Relaxed point defects in ScMoB4 (Pbam)

Each is one defect in a periodic cell, named by the atoms that it adds and removes. Nearby atoms may have rearranged, and its site needn't be the most stable one. Unless it was free, the lattice is the bulk crystal's, which may come from another functional.

One interstitial H atom (B64HMo16Sc16, charge +1), loosely relaxed in r2SCAN+rVV10:
97
Lattice="-5.9065 0 7.0214 -5.9065 0 -7.0214 0 -11.3624 0" pbc="T T T"
B -6.661 -10.991 -5.255
B -7.109 -9.219 -5.273
B -6.003 -7.899 -5.271
B -6.582 -6.232 -5.272
B -5.207 -5.108 -5.271
B -5.787 -3.441 -5.26
B -4.681 -2.124 -5.255
B -5.126 -0.353 -5.215
Mo -8.06 -10.385 -3.512
Sc -5.134 -9.665 -3.517
Sc -8.092 -7.346 -3.513
Mo -5.113 -6.633 -3.518
Mo -6.675 -4.706 -3.512
Sc -3.693 -3.997 -3.523
Sc -6.651 -1.675 -3.508
Mo -3.717 -0.956 -3.51
B -6.663 -10.997 -1.754
B -9.527 -10.787 -1.778
B -3.625 -10.784 -1.76
B -7.111 -9.222 -1.758
B -8.957 -9.112 -1.758
B -3.045 -9.117 -1.76
B -6.002 -7.905 -1.764
B -10.064 -7.794 -1.765
B -4.156 -7.801 -1.759
B -6.582 -6.234 -1.761
B -9.617 -6.027 -1.764
B -3.71 -6.028 -1.763
B -8.077 -5.313 -1.761
B -2.172 -5.312 -1.764
B -5.205 -5.108 -1.761
B -7.63 -3.542 -1.76
B -1.723 -3.544 -1.768
B -5.782 -3.437 -1.757
B -8.738 -2.228 -1.762
B -2.827 -2.225 -1.762
B -4.673 -2.119 -1.757
B -8.157 -0.558 -1.758
B -2.248 -0.547 -1.766
B -5.121 -0.344 -1.757
H -11.233 -0.274 -0.306
Mo -8.075 -10.386 -0.004
Mo -2.141 -10.39 -0.004
Sc -5.133 -9.667 -0.012
Sc -11.031 -9.595 -0.004
Sc -8.091 -7.345 -0.003
Sc -2.186 -7.349 -0.002
Mo -11.015 -6.634 -0.009
Mo -5.109 -6.636 -0.011
Mo -6.676 -4.705 -0.005
Mo -0.771 -4.702 -0.005
Sc -9.599 -4.001 -0.013
Sc -3.697 -3.998 -0.014
Sc -6.622 -1.673 -0.002
Sc -0.816 -1.746 0.013
Mo -9.663 -0.949 -0.011
Mo -3.712 -0.95 -0.013
B -6.663 -10.998 1.74
B -3.626 -10.785 1.745
B -7.111 -9.222 1.736
B -8.96 -9.113 1.749
B -6.002 -7.904 1.74
B -6.582 -6.233 1.745
B -9.617 -6.026 1.748
B -3.71 -6.028 1.747
B -8.077 -5.313 1.747
B -2.171 -5.314 1.749
B -5.206 -5.107 1.746
B -7.634 -3.541 1.739
B -5.786 -3.436 1.748
B -8.748 -2.227 1.743
B -2.83 -2.225 1.743
B -4.674 -2.119 1.742
B -8.162 -0.562 1.737
B -5.12 -0.346 1.742
B -9.543 -10.79 1.755
B -3.045 -9.116 1.751
B -10.064 -7.794 1.753
B -4.156 -7.8 1.75
B -1.725 -3.546 1.752
B -2.251 -0.548 1.75
Mo -8.064 -10.384 3.491
Sc -5.131 -9.662 3.494
Sc -8.093 -7.345 3.508
Mo -5.113 -6.633 3.497
Mo -6.676 -4.705 3.503
Sc -3.692 -4.001 3.495
Sc -6.649 -1.674 3.508
Mo -3.717 -0.959 3.49
B -6.675 -10.975 5.214
B -6.005 -7.898 5.248
B -4.662 -2.139 5.232
B -5.131 -0.342 5.212
B -7.113 -9.215 5.252
B -6.583 -6.232 5.257
B -5.207 -5.109 5.256
B -5.785 -3.44 5.256

One interstitial H atom (B64HMo16Sc16, charge -1), relaxed in r2SCAN+rVV10:
97
Lattice="-5.9065 0 7.0214 -5.9065 0 -7.0214 0 -11.3624 0" pbc="T T T"
B -6.68 -10.999 -5.26
B -7.117 -9.234 -5.265
B -6.004 -7.916 -5.265
B -6.593 -6.244 -5.262
B -5.211 -5.118 -5.259
B -5.798 -3.447 -5.259
B -4.696 -2.127 -5.237
B -5.141 -0.349 -5.24
Mo -8.069 -10.383 -3.504
Sc -5.16 -9.677 -3.505
Sc -8.097 -7.356 -3.51
Mo -5.118 -6.65 -3.506
Mo -6.689 -4.717 -3.506
Sc -3.704 -4.006 -3.509
Sc -6.669 -1.673 -3.511
Mo -3.738 -0.964 -3.498
B -9.566 -10.758 -1.753
B -3.636 -10.793 -1.753
B -7.117 -9.233 -1.75
B -8.957 -9.106 -1.759
B -3.055 -9.121 -1.756
B -6.012 -7.913 -1.755
B -6.593 -6.244 -1.752
B -9.63 -6.031 -1.758
B -3.721 -6.034 -1.751
B -8.087 -5.328 -1.755
B -7.64 -3.561 -1.758
B -1.738 -3.556 -1.754
B -5.799 -3.448 -1.755
B -8.745 -2.253 -1.756
B -2.842 -2.236 -1.753
H -9.651 -0.833 -1.755
B -2.267 -0.562 -1.755
B -5.135 -0.352 -1.753
B -6.668 -10.998 -1.742
B -10.072 -7.799 -1.749
B -4.165 -7.809 -1.747
B -2.179 -5.328 -1.745
B -5.219 -5.117 -1.749
B -4.69 -2.13 -1.749
B -8.145 -0.566 -1.745
Mo -8.078 -10.384 0.009
Mo -2.161 -10.391 -0.001
Sc -11.06 -9.685 0.018
Sc -5.147 -9.671 -0.004
Sc -8.101 -7.352 0.007
Sc -2.192 -7.357 0.005
Mo -11.022 -6.65 0.007
Mo -5.115 -6.651 -0.003
Mo -6.698 -4.712 0.007
Mo -0.779 -4.709 0.005
Sc -9.608 -4.011 0.014
Sc -3.704 -4.005 -0.003
Sc -6.664 -1.678 0.008
Sc -0.76 -1.682 0.003
Mo -3.739 -0.962 -0.015
Mo -9.651 -0.983 0.068
B -3.637 -10.787 1.74
B -3.057 -9.123 1.75
B -2.836 -2.233 1.733
B -4.691 -2.129 1.737
B -2.263 -0.556 1.743
B -5.135 -0.351 1.727
B -6.678 -11.003 1.757
B -9.549 -10.792 1.777
B -7.124 -9.234 1.757
B -8.963 -9.122 1.762
B -6.018 -7.911 1.753
B -10.068 -7.804 1.768
B -4.166 -7.805 1.761
B -6.591 -6.243 1.757
B -9.627 -6.032 1.762
B -3.723 -6.034 1.751
B -8.087 -5.324 1.763
B -2.179 -5.328 1.757
B -5.219 -5.115 1.754
B -7.648 -3.552 1.76
B -1.732 -3.553 1.751
B -5.8 -3.446 1.752
B -8.756 -2.237 1.777
B -8.168 -0.556 1.771
Mo -3.748 -0.979 3.448
Mo -8.072 -10.393 3.519
Sc -5.15 -9.679 3.503
Sc -8.1 -7.349 3.515
Mo -5.116 -6.647 3.508
Mo -6.692 -4.709 3.514
Sc -3.705 -4.007 3.507
Sc -6.665 -1.685 3.509
B -6.69 -10.995 5.265
B -7.119 -9.226 5.264
B -6.007 -7.912 5.266
B -6.59 -6.241 5.272
B -5.213 -5.117 5.267
B -5.804 -3.452 5.269
B -4.699 -2.15 5.273
B -5.166 -0.351 5.266

One interstitial H atom (B64HMo16Sc16, atomic moments summing to 0.9 μB), relaxed in r2SCAN+rVV10:
97
Lattice="-5.9065 0 7.0214 -5.9065 0 -7.0214 0 -11.3624 0" pbc="T T T"
B -6.677 -10.999 -5.261
B -7.121 -9.232 -5.263
B -6.01 -7.914 -5.265
B -6.593 -6.243 -5.264
B -5.215 -5.116 -5.262
B -5.799 -3.446 -5.256
B -4.693 -2.128 -5.236
B -5.138 -0.35 -5.239
Mo -8.072 -10.388 -3.503
Sc -5.148 -9.677 -3.508
Sc -8.1 -7.354 -3.508
Mo -5.12 -6.644 -3.509
Mo -6.691 -4.716 -3.507
Sc -3.707 -4.003 -3.509
Sc -6.664 -1.679 -3.507
Mo -3.736 -0.961 -3.5
B -9.562 -10.764 -1.752
B -3.638 -10.792 -1.752
B -7.118 -9.23 -1.754
B -8.957 -9.109 -1.752
B -3.057 -9.121 -1.75
B -6.011 -7.912 -1.757
B -10.072 -7.803 -1.751
B -6.593 -6.243 -1.752
B -9.628 -6.035 -1.755
B -3.721 -6.035 -1.752
B -8.088 -5.326 -1.753
B -5.218 -5.116 -1.752
B -7.64 -3.561 -1.757
B -1.738 -3.553 -1.756
B -5.797 -3.447 -1.751
B -8.745 -2.254 -1.758
B -2.842 -2.233 -1.754
H -9.654 -0.848 -1.753
B -8.147 -0.571 -1.75
B -2.266 -0.56 -1.753
B -5.135 -0.353 -1.753
B -6.669 -10.996 -1.75
B -4.166 -7.807 -1.749
B -2.18 -5.325 -1.75
B -4.69 -2.127 -1.749
Mo -8.073 -10.388 0.006
Mo -2.163 -10.392 0.001
Sc -11.06 -9.682 0.012
Sc -5.147 -9.674 -0.003
Sc -8.103 -7.354 0.011
Sc -2.196 -7.357 0.007
Mo -11.023 -6.647 0.002
Mo -5.119 -6.646 -0.001
Mo -6.693 -4.713 0.006
Mo -0.782 -4.712 0.006
Sc -9.611 -4.008 0.008
Sc -3.706 -4.004 -0.005
Sc -6.662 -1.679 0.01
Sc -0.76 -1.68 0.008
Mo -3.736 -0.96 -0.01
Mo -9.652 -0.977 0.063
B -3.638 -10.789 1.742
B -2.84 -2.233 1.733
B -4.692 -2.129 1.735
B -2.26 -0.556 1.746
B -5.137 -0.351 1.73
B -6.677 -11 1.758
B -9.545 -10.79 1.773
B -7.121 -9.232 1.753
B -8.962 -9.123 1.765
B -3.058 -9.125 1.754
B -6.014 -7.912 1.753
B -10.07 -7.806 1.764
B -4.165 -7.806 1.76
B -6.592 -6.244 1.758
B -9.628 -6.034 1.76
B -3.721 -6.035 1.754
B -8.088 -5.323 1.762
B -2.181 -5.324 1.757
B -5.218 -5.116 1.756
B -7.644 -3.552 1.76
B -1.735 -3.551 1.751
B -5.799 -3.447 1.757
B -8.75 -2.234 1.777
B -8.165 -0.557 1.771
Mo -3.747 -0.978 3.448
Mo -8.07 -10.391 3.52
Sc -5.151 -9.681 3.499
Sc -8.103 -7.353 3.518
Mo -5.117 -6.646 3.51
Mo -6.689 -4.713 3.515
Sc -3.703 -4.008 3.501
Sc -6.667 -1.681 3.512
B -6.687 -10.994 5.268
B -7.12 -9.226 5.266
B -6.008 -7.913 5.265
B -6.591 -6.243 5.27
B -5.215 -5.118 5.268
B -5.806 -3.453 5.272
B -4.699 -2.152 5.269
B -5.165 -0.352 5.267
